Relaxed crystal structures

Y5Bi3O12 (I213), relaxed in r2SCAN:
{"group": "I2_13", "cell": {"a": 10.794}, "sites": [["Y", "8a", 0.2448, 0.2448, 0.2448], ["Y", "12b", 0.9671, 0, 0.25], ["Bi", "12b", 0.4675, 0, 0.25], ["O", "24c", 0.3811, 0.1542, 0.3789], ["O", "24c", 0.603, 0.8466, 0.6214]]}

Y5Bi3O12 (Im-3m), relaxed in r2SCAN:
{"group": "Im-3m", "cell": {"a": 10.804}, "sites": [["Y", "8c", 0.25, 0.25, 0.25], ["Y", "12d", 0.25, 0, 0.5], ["Bi", "12e", 0.2724, 0, 0], ["O", "48k", 0.1238, 0.1238, 0.364]]}

Y2W3O12 (I41/a), relaxed in r2SCAN:
{"group": "I4_1/a", "origin": 1, "cell": {"a": 5.21, "c": 33.651}, "sites": [["Y", "8e", 0, 0, 0.1707], ["W", "4a", 0, 0, 0], ["W", "8e", 0, 0, 0.3364], ["O", "16f", 0.8578, 0.2392, 0.0309], ["O", "16f", 0.8273, 0.2493, 0.3639], ["O", "16f", 0.8417, 0.2341, 0.6921]]}

Y2W3O12 (P-1), relaxed in r2SCAN:
{"group": "P-1", "cell": {"a": 5.233, "b": 6.855, "c": 14.195, "alpha": 96.47, "beta": 77.23, "gamma": 112.69}, "sites": [["Y", "2i", 0.0148, 0.1399, 0.1244], ["Y", "2i", 0.6795, 0.7919, 0.4544], ["W", "2i", 0.6916, 0.2632, 0.9331], ["W", "2i", 0.3633, 0.9638, 0.2868], ["W", "2i", 0.9863, 0.6265, 0.6267], ["O", "2i", 0.9257, 0.5156, 0.8946], ["O", "2i", 0.4764, 0.3002, 0.0422], ["O", "2i", 0.8707, 0.1223, 0.9789], ["O", "2i", 0.4219, 0.1353, 0.858], ["O", "2i", 0.6588, 0.1992, 0.2581], ["O", "2i", 0.1549, 0.0203, 0.4018], ["O", "2i", 0.4922, 0.7877, 0.3268], ["O", "2i", 0.1172, 0.8921, 0.2036], ["O", "2i", 0.2818, 0.8357, 0.5575], ["O", "2i", 0.8139, 0.6998, 0.7376], ["O", "2i", 0.0844, 0.4128, 0.6401], ["O", "2i", 0.7222, 0.5419, 0.5509]]}

Y2Mo3O12 (P-1), relaxed in r2SCAN:
{"group": "P-1", "cell": {"a": 5.201, "b": 6.812, "c": 14.316, "alpha": 94.79, "beta": 79.17, "gamma": 112.94}, "sites": [["Y", "2i", 0.0002, 0.131, 0.1262], ["Y", "2i", 0.6727, 0.7931, 0.4543], ["Mo", "2i", 0.68, 0.2786, 0.9477], ["Mo", "2i", 0.3384, 0.9665, 0.2926], ["Mo", "2i", 0.9914, 0.6214, 0.6251], ["O", "2i", 0.9311, 0.5243, 0.9037], ["O", "2i", 0.4759, 0.3117, 0.0548], ["O", "2i", 0.8577, 0.1154, 0.9773], ["O", "2i", 0.4368, 0.1506, 0.8684], ["O", "2i", 0.6351, 0.1878, 0.2481], ["O", "2i", 0.148, 0.0241, 0.4066], ["O", "2i", 0.469, 0.7819, 0.326], ["O", "2i", 0.0894, 0.8928, 0.2146], ["O", "2i", 0.2906, 0.8375, 0.5615], ["O", "2i", 0.8376, 0.6943, 0.7338], ["O", "2i", 0.1061, 0.4173, 0.6388], ["O", "2i", 0.7263, 0.5399, 0.5485]]}

Y2W3O12 (Pba2), relaxed in r2SCAN:
{"group": "Pba2", "cell": {"a": 10.36, "b": 10.391, "c": 10.613}, "sites": [["Y", "4c", 0.188, 0.4966, 0.7385], ["Y", "4c", 0.4938, 0.3122, 0.2633], ["W", "4c", 0.205, 0.4885, 0.3572], ["W", "4c", 0.0023, 0.2061, 0.6439], ["W", "4c", 0.2426, 0.2442, 0.0005], ["O", "4c", 0.1916, 0.4894, 0.523], ["O", "4c", 0.4782, 0.3056, 0.4794], ["O", "4c", 0.128, 0.0054, 0.3115], ["O", "4c", 0.4935, 0.1275, 0.6918], ["O", "4c", 0.1585, 0.1513, 0.6836], ["O", "4c", 0.1535, 0.3355, 0.3045], ["O", "4c", 0.3799, 0.383, 0.7208], ["O", "4c", 0.3859, 0.116, 0.2912], ["O", "4c", 0.1224, 0.1706, 0.0946], ["O", "4c", 0.3188, 0.1258, 0.9061], ["O", "4c", 0.3562, 0.3204, 0.101], ["O", "4c", 0.1691, 0.3588, 0.8999]]}
